Relaxed structures from a DFT study of atomic P adsorbed on Si-terminated NbSi2(10-12)

They can include metastable forms and reference structures, such as a clean host or a free molecule. Learned potentials proposed many of the starting structures, and made any amorphous part.

A slab (Nb27PSi60), relaxed in rev-vdW-DF2 with the first 45 atoms held:
88
Lattice="14.3393 0 0 -4.658 10.7008 0 0 0 22.5" pbc="T T F"
Si 10.837 1.617 6
Si 6.56 2.243 6.037
Si -0.275 5.184 6
Si 9.787 5.81 6.037
Si 2.952 8.751 6
Si -1.325 9.377 6.037
Si 13.782 0.504 6.487
Si 2.67 4.071 6.487
Si 5.897 7.638 6.487
Nb 8.364 0.541 6.881
Si 4.105 1.081 6.863
Nb 11.592 4.108 6.881
Si 7.332 4.648 6.863
Nb 0.479 7.674 6.881
Si 10.559 8.215 6.863
Nb 0.284 2.986 7.313
Nb 3.511 6.553 7.313
Nb 6.738 10.12 7.313
Nb 1.702 0.082 7.744
Nb 4.929 3.648 7.744
Nb 8.156 7.215 7.744
Si 9.119 3.031 7.763
Si -1.993 6.598 7.763
Si 1.234 10.165 7.763
Si 12.238 1.901 8.138
Si 1.126 5.468 8.138
Si 4.353 9.035 8.138
Si 6.803 2.023 8.588
Si 2.526 2.649 8.626
Si 10.03 5.59 8.588
Si 5.753 6.216 8.626
Si -1.082 9.157 8.588
Si 8.981 9.783 8.626
Si 9.748 0.911 9.076
Si -1.364 4.478 9.076
Si 1.863 8.045 9.076
Nb 4.331 0.947 9.47
Si 0.071 1.487 9.451
Nb 7.558 4.514 9.47
Si 3.298 5.054 9.451
Nb 10.785 8.081 9.47
Si 6.525 8.621 9.451
Nb 10.589 3.393 9.901
Nb -0.523 6.96 9.901
Nb 2.704 10.526 9.901
Nb 12.009 0.489 10.307
Si 5.082 3.426 10.32
Nb 0.896 4.059 10.309
Si 8.313 6.999 10.347
Nb 4.117 7.621 10.295
Si -2.798 10.557 10.326
Si 8.223 2.299 10.704
Si 11.461 5.852 10.699
Si 0.337 9.435 10.709
Si 12.833 3.06 11.175
Si 1.725 6.632 11.178
Si 9.198 9.559 11.22
Si 4.951 10.178 11.163
Si 2.722 2.428 11.256
Si 5.964 6.017 11.276
Si 5.711 1.316 11.701
Si 8.934 4.903 11.701
Si -2.16 8.433 11.705
Nb 0.301 1.379 12.044
Nb 3.539 4.95 12.039
Nb 6.766 8.515 12.087
Si 10.454 1.91 12.204
Si -0.649 5.465 12.214
Si 2.578 9.035 12.209
Nb 3.364 0.198 12.407
Nb 6.589 3.746 12.405
Nb 9.822 7.342 12.448
Si 12.213 0.295 12.933
Nb 7.968 0.888 12.857
Si 1.15 3.794 12.947
Nb 11.193 4.461 12.859
Si 4.363 7.385 12.919
Nb 0.087 8.02 12.865
Si 4.208 2.626 13.2
Si -3.64 9.787 13.169
Si 7.37 6.045 13.349
Si 12.833 2.641 13.583
Si 8.934 3.278 13.61
Si 1.703 6.168 13.573
Si -2.17 6.851 13.616
Si 4.984 9.8 13.581
Si 1.041 10.428 13.601
P 8.105 7.898 14.25

A slab (Nb27PSi60), relaxed in rev-vdW-DF2 with the first 45 atoms held:
88
Lattice="14.3393 0 0 -4.658 10.7008 0 0 0 22.5" pbc="T T F"
Si 10.837 1.617 6
Si 6.56 2.243 6.037
Si -0.275 5.184 6
Si 9.787 5.81 6.037
Si 2.952 8.751 6
Si -1.325 9.377 6.037
Si 13.782 0.504 6.487
Si 2.67 4.071 6.487
Si 5.897 7.638 6.487
Nb 8.364 0.541 6.881
Si 4.105 1.081 6.863
Nb 11.592 4.108 6.881
Si 7.332 4.648 6.863
Nb 0.479 7.674 6.881
Si 10.559 8.215 6.863
Nb 0.284 2.986 7.313
Nb 3.511 6.553 7.313
Nb 6.738 10.12 7.313
Nb 1.702 0.082 7.744
Nb 4.929 3.648 7.744
Nb 8.156 7.215 7.744
Si 9.119 3.031 7.763
Si -1.993 6.598 7.763
Si 1.234 10.165 7.763
Si 12.238 1.901 8.138
Si 1.126 5.468 8.138
Si 4.353 9.035 8.138
Si 6.803 2.023 8.588
Si 2.526 2.649 8.626
Si 10.03 5.59 8.588
Si 5.753 6.216 8.626
Si -1.082 9.157 8.588
Si 8.981 9.783 8.626
Si 9.748 0.911 9.076
Si -1.364 4.478 9.076
Si 1.863 8.045 9.076
Nb 4.331 0.947 9.47
Si 0.071 1.487 9.451
Nb 7.558 4.514 9.47
Si 3.298 5.054 9.451
Nb 10.785 8.081 9.47
Si 6.525 8.621 9.451
Nb 10.589 3.393 9.901
Nb -0.523 6.96 9.901
Nb 2.704 10.526 9.901
Nb 12.01 0.499 10.308
Si 5.089 3.423 10.327
Nb 0.891 4.062 10.306
Si 8.315 7.006 10.322
Nb 4.129 7.627 10.335
Si -2.798 10.556 10.319
Si 8.22 2.298 10.717
Si 11.449 5.871 10.708
Si 0.336 9.434 10.712
Si 2.711 2.413 11.245
Si 12.838 3.061 11.16
Si 1.711 6.634 11.174
Si 9.19 9.557 11.239
Si 4.935 10.168 11.221
Si 5.954 6.001 11.28
Si 5.715 1.324 11.721
Si 8.934 4.875 11.694
Si -2.184 8.466 11.714
Nb 3.503 4.923 12.014
Nb 6.78 8.526 12.003
Nb 0.294 1.371 12.052
Si 10.447 1.951 12.183
Si -0.668 5.476 12.204
Si 2.548 9.066 12.225
Nb 3.354 0.199 12.411
Nb 6.576 3.767 12.42
Nb 9.818 7.325 12.408
Si 12.246 0.361 12.931
Nb 7.988 0.895 12.873
Si 1.137 3.826 12.935
Nb 11.183 4.474 12.864
Nb 0.072 8.022 12.864
Si 4.105 7.312 12.986
Si 4.185 2.631 13.198
Si -3.712 9.751 13.225
Si 7.396 6.295 13.276
Si 12.932 2.767 13.577
Si 8.914 3.308 13.622
Si 1.729 6.192 13.585
Si -2.197 6.881 13.611
Si 1.03 10.445 13.627
Si 5.389 10.111 13.691
P 5.762 7.877 14.383

A slab (Nb27PSi60), relaxed in rev-vdW-DF2 with the first 45 atoms held:
88
Lattice="14.3393 0 0 -4.658 10.7008 0 0 0 22.5" pbc="T T F"
Si 10.837 1.617 6
Si 6.56 2.243 6.037
Si -0.275 5.184 6
Si 9.787 5.81 6.037
Si 2.952 8.751 6
Si -1.325 9.377 6.037
Si 13.782 0.504 6.487
Si 2.67 4.071 6.487
Si 5.897 7.638 6.487
Nb 8.364 0.541 6.881
Si 4.105 1.081 6.863
Nb 11.592 4.108 6.881
Si 7.332 4.648 6.863
Nb 0.479 7.674 6.881
Si 10.559 8.215 6.863
Nb 0.284 2.986 7.313
Nb 3.511 6.553 7.313
Nb 6.738 10.12 7.313
Nb 1.702 0.082 7.744
Nb 4.929 3.648 7.744
Nb 8.156 7.215 7.744
Si 9.119 3.031 7.763
Si -1.993 6.598 7.763
Si 1.234 10.165 7.763
Si 12.238 1.901 8.138
Si 1.126 5.468 8.138
Si 4.353 9.035 8.138
Si 6.803 2.023 8.588
Si 2.526 2.649 8.626
Si 10.03 5.59 8.588
Si 5.753 6.216 8.626
Si -1.082 9.157 8.588
Si 8.981 9.783 8.626
Si 9.748 0.911 9.076
Si -1.364 4.478 9.076
Si 1.863 8.045 9.076
Nb 4.331 0.947 9.47
Si 0.071 1.487 9.451
Nb 7.558 4.514 9.47
Si 3.298 5.054 9.451
Nb 10.785 8.081 9.47
Si 6.525 8.621 9.451
Nb 10.589 3.393 9.901
Nb -0.523 6.96 9.901
Nb 2.704 10.526 9.901
Nb 12.01 0.501 10.304
Si 5.088 3.435 10.33
Nb 0.881 4.066 10.308
Si 8.305 6.987 10.319
Nb 4.12 7.621 10.333
Si -2.795 10.561 10.318
Si 8.226 2.296 10.709
Si 11.447 5.865 10.706
Si 0.333 9.433 10.707
Si 12.83 3.052 11.159
Si 5.96 5.992 11.247
Si 1.724 6.627 11.217
Si 9.193 9.568 11.238
Si 4.951 10.184 11.152
Si 2.709 2.439 11.255
Si 5.704 1.321 11.701
Si 8.931 4.89 11.712
Si -2.184 8.461 11.705
Nb 0.298 1.381 12.046
Nb 6.788 8.535 12.029
Nb 3.521 4.947 12.052
Si 10.462 1.929 12.215
Si -0.718 5.47 12.16
Si 2.528 9.055 12.203
Nb 3.354 0.204 12.4
Nb 6.599 3.758 12.415
Nb 9.811 7.335 12.402
Si 12.284 0.341 12.926
Nb 7.966 0.901 12.868
Si 1.111 3.88 12.944
Nb 11.186 4.463 12.864
Nb 0.058 8.027 12.865
Si 4.487 7.684 12.974
Si 4.187 2.612 13.199
Si 7.437 6.224 13.206
Si -3.694 9.768 13.206
Si 12.963 2.783 13.58
Si 8.915 3.305 13.62
Si -2.201 6.871 13.617
Si 5.287 10.138 13.575
Si 1.025 10.449 13.619
Si 1.687 6.177 13.697
P 3.862 6.099 14.383

A slab (Nb27PSi60), relaxed in rev-vdW-DF2 with the first 45 atoms held:
88
Lattice="14.3393 0 0 -4.658 10.7008 0 0 0 22.5" pbc="T T F"
Si 10.837 1.617 6
Si 6.56 2.243 6.037
Si -0.275 5.184 6
Si 9.787 5.81 6.037
Si 2.952 8.751 6
Si -1.325 9.377 6.037
Si 13.782 0.504 6.487
Si 2.67 4.071 6.487
Si 5.897 7.638 6.487
Nb 8.364 0.541 6.881
Si 4.105 1.081 6.863
Nb 11.592 4.108 6.881
Si 7.332 4.648 6.863
Nb 0.479 7.674 6.881
Si 10.559 8.215 6.863
Nb 0.284 2.986 7.313
Nb 3.511 6.553 7.313
Nb 6.738 10.12 7.313
Nb 1.702 0.082 7.744
Nb 4.929 3.648 7.744
Nb 8.156 7.215 7.744
Si 9.119 3.031 7.763
Si -1.993 6.598 7.763
Si 1.234 10.165 7.763
Si 12.238 1.901 8.138
Si 1.126 5.468 8.138
Si 4.353 9.035 8.138
Si 6.803 2.023 8.588
Si 2.526 2.649 8.626
Si 10.03 5.59 8.588
Si 5.753 6.216 8.626
Si -1.082 9.157 8.588
Si 8.981 9.783 8.626
Si 9.748 0.911 9.076
Si -1.364 4.478 9.076
Si 1.863 8.045 9.076
Nb 4.331 0.947 9.47
Si 0.071 1.487 9.451
Nb 7.558 4.514 9.47
Si 3.298 5.054 9.451
Nb 10.785 8.081 9.47
Si 6.525 8.621 9.451
Nb 10.589 3.393 9.901
Nb -0.523 6.96 9.901
Nb 2.704 10.526 9.901
Nb 12.005 0.493 10.307
Si 5.091 3.423 10.319
Nb 0.891 4.06 10.311
Si 8.313 6.99 10.323
Nb 4.123 7.625 10.311
Si -2.794 10.561 10.324
Si 8.218 2.306 10.711
Si 11.443 5.869 10.713
Si 0.326 9.445 10.746
Si 2.726 2.428 11.224
Si 12.837 3.065 11.184
Si 1.732 6.626 11.183
Si 9.174 9.561 11.233
Si 4.949 10.194 11.167
Si 5.957 6.002 11.256
Si 5.694 1.311 11.729
Si 8.931 4.894 11.711
Si -2.17 8.462 11.674
Nb 0.311 1.377 12.03
Nb 3.548 4.952 12.026
Nb 6.767 8.518 12.035
Si 10.461 1.902 12.207
Si -0.628 5.442 12.216
Si 2.54 9.03 12.183
Nb 6.578 3.771 12.411
Nb 9.812 7.34 12.414
Nb 3.337 0.206 12.482
Si 12.262 0.227 12.943
Nb 7.977 0.896 12.861
Nb 11.191 4.436 12.864
Si 4.364 7.391 12.946
Nb 0.075 7.989 12.88
Si 1.188 3.739 12.956
Si 4.168 2.694 13.188
Si 7.423 6.21 13.21
Si -3.711 9.774 13.199
Si -2.218 6.826 13.548
Si 12.8 2.587 13.58
Si 8.916 3.297 13.601
Si 1.684 6.099 13.579
Si 4.974 9.775 13.562
Si 1.159 10.48 13.743
P -0.691 9.661 14.631

A slab (Nb27PSi60), relaxed in rev-vdW-DF2 with the first 45 atoms held:
88
Lattice="14.3393 0 0 -4.658 10.7008 0 0 0 22.5" pbc="T T F"
Si 10.837 1.617 6
Si 6.56 2.243 6.037
Si -0.275 5.184 6
Si 9.787 5.81 6.037
Si 2.952 8.751 6
Si -1.325 9.377 6.037
Si 13.782 0.504 6.487
Si 2.67 4.071 6.487
Si 5.897 7.638 6.487
Nb 8.364 0.541 6.881
Si 4.105 1.081 6.863
Nb 11.592 4.108 6.881
Si 7.332 4.648 6.863
Nb 0.479 7.674 6.881
Si 10.559 8.215 6.863
Nb 0.284 2.986 7.313
Nb 3.511 6.553 7.313
Nb 6.738 10.12 7.313
Nb 1.702 0.082 7.744
Nb 4.929 3.648 7.744
Nb 8.156 7.215 7.744
Si 9.119 3.031 7.763
Si -1.993 6.598 7.763
Si 1.234 10.165 7.763
Si 12.238 1.901 8.138
Si 1.126 5.468 8.138
Si 4.353 9.035 8.138
Si 6.803 2.023 8.588
Si 2.526 2.649 8.626
Si 10.03 5.59 8.588
Si 5.753 6.216 8.626
Si -1.082 9.157 8.588
Si 8.981 9.783 8.626
Si 9.748 0.911 9.076
Si -1.364 4.478 9.076
Si 1.863 8.045 9.076
Nb 4.331 0.947 9.47
Si 0.071 1.487 9.451
Nb 7.558 4.514 9.47
Si 3.298 5.054 9.451
Nb 10.785 8.081 9.47
Si 6.525 8.621 9.451
Nb 10.589 3.393 9.901
Nb -0.523 6.96 9.901
Nb 2.704 10.526 9.901
Nb 12.001 0.495 10.309
Si 5.089 3.427 10.319
Nb 0.901 4.055 10.31
Si 8.314 6.993 10.321
Nb 4.121 7.622 10.303
Si -2.806 10.562 10.321
Si 8.215 2.303 10.712
Si 11.449 5.872 10.711
Si 0.34 9.422 10.707
Si 12.833 3.077 11.179
Si 1.721 6.625 11.175
Si 9.174 9.563 11.24
Si 4.95 10.201 11.183
Si 2.743 2.423 11.307
Si 5.953 5.999 11.255
Si 5.691 1.307 11.714
Si 8.942 4.901 11.705
Si -2.177 8.465 11.705
Nb 0.302 1.387 12.029
Nb 3.536 4.953 12.038
Nb 6.767 8.518 12.041
Si 10.467 1.894 12.211
Si -0.658 5.459 12.217
Si 2.59 9.025 12.201
Nb 6.601 3.773 12.391
Nb 9.819 7.34 12.402
Nb 3.348 0.184 12.475
Si 12.279 0.226 12.948
Nb 7.966 0.881 12.869
Si 1.149 3.803 12.947
Nb 11.193 4.46 12.865
Si 4.38 7.354 12.932
Nb 0.093 8.035 12.862
Si 7.429 6.202 13.207
Si -3.741 9.777 13.217
Si 4.281 2.727 13.289
Si 12.808 2.602 13.574
Si 8.93 3.29 13.59
Si 1.734 6.207 13.58
Si -2.174 6.873 13.612
Si 4.923 9.729 13.575
Si 1.007 10.474 13.705
P 3.995 1.076 14.779
